Relaxed structures: R-3 CaSnO3(01-12) on P63/mmc GaS(0001)

2 cells of CaSnO3(01-12) on 6 of GaS(0001), with [01-1-1] along [1-100]; the film is strained by +3.4% and −2.5% in the plane and +0.2% along its normal. The learned potential PET-MAD placed the film on the substrate, for up to three pairs of terminations. DFT then relaxed up to 6 Å on each side of the interface, with the rest of the substrate held and the rest of the film rigid, and the same atoms of each slab alone.

The interface (20 Ca, 36 Ga, 60 O, 36 S and 20 Sn atoms), relaxed in r2SCAN+rVV10:
172
Lattice="0 6.198 0 -10.7352 0 0 0 0 56" pbc="T T F"
S -7.157 2.069 7.315
S -3.578 2.069 7.315
S 0 2.069 7.315
S -8.946 5.168 7.315
S -5.368 5.168 7.315
S -1.789 5.168 7.315
Ga -8.946 1.036 8.396
Ga -5.368 1.036 8.396
Ga -1.789 1.036 8.396
Ga -7.157 4.135 8.396
Ga -3.579 4.135 8.396
Ga 0 4.135 8.396
Ga -8.944 1.032 10.841
Ga -5.366 1.032 10.841
Ga -1.787 1.032 10.841
Ga -10.733 4.131 10.841
Ga -7.155 4.131 10.841
Ga -3.576 4.131 10.841
S -7.157 2.066 11.918
S -3.578 2.066 11.918
S 0 2.066 11.918
S -8.946 5.165 11.918
S -5.368 5.165 11.918
S -1.789 5.165 11.918
S -8.946 1.033 15.069
S -5.368 1.033 15.069
S -1.789 1.033 15.069
S -7.157 4.132 15.069
S -3.578 4.132 15.069
S 0 4.132 15.069
Ga -7.157 2.066 16.142
Ga -3.578 2.066 16.142
Ga 0 2.066 16.142
Ga -8.946 5.165 16.142
Ga -5.368 5.165 16.142
Ga -1.789 5.165 16.142
Ga -7.157 2.066 18.579
Ga -3.578 2.066 18.579
Ga 0 2.066 18.579
Ga -8.946 5.165 18.579
Ga -5.368 5.165 18.579
Ga -1.789 5.165 18.579
S -8.946 1.033 19.653
S -5.368 1.033 19.653
S -1.789 1.033 19.653
S -7.157 4.132 19.653
S -3.578 4.132 19.653
S 0 4.132 19.653
S -7.157 2.066 22.804
S -3.578 2.066 22.804
S 0 2.066 22.804
S -8.946 5.165 22.804
S -5.368 5.165 22.804
S -1.789 5.165 22.804
Ga -8.941 1.028 23.864
Ga -5.371 1.036 23.872
Ga -1.791 1.03 23.893
Ga -10.732 4.136 23.887
Ga -7.158 4.137 23.876
Ga -3.579 4.127 23.866
Ga -8.903 1.023 26.29
Ga -5.402 1.02 26.304
Ga -10.711 4.136 26.339
Ga -7.15 4.132 26.308
Ga -3.605 4.13 26.293
Ga -1.787 0.997 26.352
S -10.706 2.048 27.353
S -7.161 2.087 27.397
S -3.594 2.053 27.375
S -1.811 5.116 27.393
S -8.927 5.174 27.419
S -5.36 5.169 27.38
O -6.546 0.529 29.977
O -1.186 0.584 30.011
O -5.537 3.768 30.228
O -0.139 3.831 30.212
Ca -9.973 1.609 30.274
Ca -4.593 1.588 30.256
Sn -7.128 4.946 30.615
Sn -1.753 4.972 30.594
O -2.888 3.304 31.047
O -8.271 3.294 31.067
O -8.839 5.949 31.306
O -3.488 5.938 31.269
Sn -9.871 4.295 31.995
Sn -4.492 4.276 31.984
Ca -7.218 1.48 32.111
Ca -1.868 1.49 32.118
O -6.23 5.277 32.421
O -0.878 5.292 32.42
O -10.493 2.309 32.535
O -5.1 2.287 32.532
O -9.191 4.208 33.936
O -3.819 4.201 33.929
O -2.744 1.246 34.216
O -8.109 1.254 34.209
Ca -7.181 5.152 34.417
Ca -1.814 5.152 34.418
Sn -9.865 2.265 34.491
Sn -4.496 2.263 34.493
O -5.563 0.644 35.192
O -0.196 0.644 35.192
O -6.103 3.324 35.355
O -0.736 3.324 35.355
Sn -7.171 1.696 36.052
Sn -1.804 1.696 36.052
Ca -9.872 5.019 36.18
Ca -4.505 5.019 36.18
O -8.929 2.71 36.343
O -3.562 2.71 36.343
O -7.825 5.927 36.596
O -2.458 5.927 36.596
O -6.524 1.629 38.003
O -1.157 1.629 38.003
O -5.419 4.846 38.255
O -0.052 4.846 38.255
Ca -9.843 2.537 38.418
Ca -4.476 2.537 38.418
Sn -7.178 5.859 38.547
Sn -1.811 5.859 38.547
O -8.247 4.231 39.243
O -2.879 4.231 39.243
O -8.787 0.713 39.406
O -3.42 0.713 39.406
Sn -9.855 5.283 40.103
Sn -4.488 5.283 40.103
Ca -7.188 2.408 40.231
Ca -1.821 2.408 40.231
O -6.245 0.099 40.394
O -0.878 0.099 40.394
O -10.509 3.316 40.647
O -5.141 3.316 40.647
O -9.208 5.216 42.054
O -3.84 5.216 42.054
O -8.103 2.235 42.305
O -2.736 2.235 42.305
Ca -7.16 6.124 42.469
Ca -1.792 6.124 42.469
Sn -9.862 3.248 42.598
Sn -4.495 3.248 42.598
O -5.563 1.62 43.293
O -0.196 1.62 43.293
O -6.103 4.3 43.457
O -0.736 4.3 43.457
Sn -7.169 2.681 44.161
Sn -1.801 2.681 44.161
Ca -9.855 5.99 44.234
Ca -4.488 5.99 44.234
O -8.926 3.696 44.438
O -3.558 3.696 44.438
O -7.844 0.737 44.709
O -2.476 0.737 44.709
O -6.555 2.643 46.125
O -1.187 2.643 46.125
O -5.438 5.839 46.227
O -0.07 5.839 46.227
Ca -9.801 3.466 46.539
Ca -4.434 3.466 46.539
Sn -7.173 0.654 46.658
Sn -1.806 0.654 46.658
O -8.188 5.193 47.364
O -2.82 5.193 47.364
O -8.774 1.646 47.59
O -3.407 1.646 47.59
Sn -9.921 6.182 48.047
Sn -4.553 6.182 48.047
O -6.161 1.141 48.435
O -0.793 1.141 48.435
Ca -7.05 3.348 48.406
Ca -1.682 3.348 48.406
O -10.474 4.386 48.676
O -5.106 4.386 48.676

The strained slab of R-3 CaSnO3(01-12) alone (20 Ca, 60 O and 20 Sn atoms), relaxed in r2SCAN+rVV10:
100
Lattice="0 6.198 0 -10.7352 0 0 0 0 32" pbc="T T F"
O -6.549 0.546 6.659
O -1.182 0.547 6.659
Ca -9.982 1.591 6.934
Ca -4.614 1.591 6.934
O -5.51 3.794 6.897
O -0.143 3.794 6.896
Sn -7.109 4.955 7.289
Sn -1.742 4.955 7.289
O -8.253 3.293 7.734
O -2.886 3.293 7.734
O -8.842 5.94 7.963
O -3.474 5.94 7.963
Sn -9.855 4.277 8.667
Sn -4.487 4.277 8.667
Ca -7.229 1.475 8.793
Ca -1.862 1.475 8.793
O -6.227 5.28 9.102
O -0.859 5.281 9.102
O -10.476 2.289 9.206
O -5.109 2.289 9.206
O -9.183 4.194 10.608
O -3.815 4.194 10.608
O -8.107 1.241 10.889
O -2.739 1.24 10.889
Ca -7.176 5.143 11.098
Ca -1.809 5.143 11.098
Sn -9.861 2.254 11.169
Sn -4.494 2.254 11.169
O -5.559 0.635 11.869
O -0.192 0.635 11.869
O -6.099 3.315 12.033
O -0.732 3.315 12.033
Sn -7.168 1.687 12.73
Sn -1.8 1.687 12.73
Ca -9.868 5.01 12.857
Ca -4.501 5.01 12.857
O -8.925 2.701 13.021
O -3.558 2.701 13.021
O -7.821 5.918 13.273
O -2.454 5.918 13.273
O -6.52 1.62 14.68
O -1.153 1.62 14.68
O -5.415 4.837 14.932
O -0.048 4.837 14.932
Ca -9.839 2.527 15.095
Ca -4.472 2.527 15.095
Sn -7.174 5.85 15.224
Sn -1.807 5.85 15.224
O -8.243 4.222 15.92
O -2.875 4.222 15.92
O -8.783 0.703 16.083
O -3.416 0.703 16.083
Sn -9.851 5.273 16.78
Sn -4.484 5.273 16.78
Ca -7.184 2.399 16.908
Ca -1.817 2.399 16.908
O -6.242 0.09 17.072
O -0.874 0.09 17.072
O -10.505 3.307 17.324
O -5.137 3.307 17.324
O -9.204 5.207 18.731
O -3.837 5.207 18.731
O -8.099 2.226 18.983
O -2.732 2.226 18.983
Ca -7.156 6.114 19.146
Ca -1.788 6.114 19.146
Sn -9.858 3.239 19.275
Sn -4.491 3.239 19.275
O -5.559 1.611 19.971
O -0.192 1.611 19.971
O -6.099 4.29 20.134
O -0.732 4.29 20.134
Sn -7.165 2.672 20.839
Sn -1.797 2.672 20.839
Ca -9.852 5.981 20.912
Ca -4.484 5.981 20.912
O -8.922 3.686 21.115
O -3.554 3.686 21.115
O -7.84 0.728 21.386
O -2.472 0.728 21.386
O -6.551 2.634 22.803
O -1.183 2.634 22.803
O -5.434 5.83 22.904
O -0.066 5.83 22.904
Ca -9.797 3.456 23.216
Ca -4.43 3.456 23.216
Sn -7.169 0.645 23.335
Sn -1.802 0.645 23.335
O -8.184 5.184 24.041
O -2.816 5.184 24.041
O -8.77 1.637 24.268
O -3.403 1.637 24.268
Sn -9.917 6.173 24.724
Sn -4.549 6.173 24.724
O -6.157 1.132 25.112
O -0.789 1.132 25.112
Ca -7.046 3.339 25.083
Ca -1.678 3.339 25.083
O -10.47 4.377 25.353
O -5.102 4.377 25.353
